Relaxed structures: Ta(110) on HfC(001) (rock salt structure)

The metal film is strained to fit the substrate, and the learned potential PET-MAD placed it. DFT then relaxed the substrate's upper half and the film's two nearest planes, with the rest of the film rigid.

The substrate's slab alone (20 C and 20 Hf atoms), relaxed in r2SCAN+rVV10:
40
Lattice="3.2741 3.2741 0 -9.8222 6.5481 0 0 0 27.474" pbc="T T F"
C -1.637 1.637 5.5
C 1.637 1.636 5.5
C -4.911 4.911 5.5
C -1.637 4.911 5.5
C -4.911 8.185 5.5
Hf 0 0 5.581
Hf -3.274 3.274 5.581
Hf 0 3.274 5.581
Hf -6.548 6.548 5.581
Hf -3.274 6.548 5.581
C 0 0 7.819
Hf -1.637 1.637 7.819
Hf 1.637 1.637 7.819
C -3.274 3.274 7.819
C 0 3.274 7.819
Hf -4.911 4.911 7.819
Hf -1.637 4.911 7.819
C -6.548 6.548 7.819
C -3.274 6.548 7.819
Hf -4.911 8.185 7.819
Hf 0 0 10.101
C -1.637 1.637 10.131
C 1.637 1.637 10.131
Hf -3.274 3.274 10.101
Hf 0 3.274 10.101
C -4.911 4.911 10.131
C -1.637 4.911 10.131
Hf -6.548 6.548 10.101
Hf -3.274 6.548 10.101
C -4.911 8.185 10.131
C 0 0 12.433
Hf -1.637 1.637 12.354
Hf 1.637 1.637 12.354
C -3.274 3.274 12.433
C 0 3.274 12.433
Hf -4.911 4.911 12.354
Hf -1.637 4.911 12.354
C -6.548 6.548 12.433
C -3.274 6.548 12.433
Hf -4.911 8.185 12.354

The strained film alone (28 Ta atoms), relaxed in r2SCAN+rVV10:
28
Lattice="3.2741 3.2741 0 -9.8222 6.5481 0 0 0 27.474" pbc="T T F"
Ta -1.198 1.411 14.875
Ta 1.609 1.879 14.875
Ta -3.536 3.75 14.875
Ta -0.73 4.218 14.875
Ta -5.875 6.089 14.875
Ta -3.068 6.556 14.875
Ta -5.407 8.895 14.875
Ta -0.029 0.242 17.104
Ta -2.368 2.581 17.104
Ta 0.439 3.048 17.104
Ta -4.707 4.919 17.104
Ta -1.9 5.387 17.104
Ta -7.045 7.258 17.104
Ta -4.239 7.726 17.104
Ta -1.198 1.412 19.405
Ta 1.609 1.879 19.405
Ta -3.536 3.75 19.405
Ta -0.73 4.218 19.405
Ta -5.875 6.089 19.405
Ta -3.068 6.557 19.405
Ta -5.407 8.895 19.405
Ta -0.028 0.242 21.735
Ta -2.367 2.581 21.735
Ta 0.44 3.049 21.735
Ta -4.705 4.92 21.735
Ta -1.899 5.387 21.735
Ta -7.044 7.258 21.735
Ta -4.238 7.726 21.735
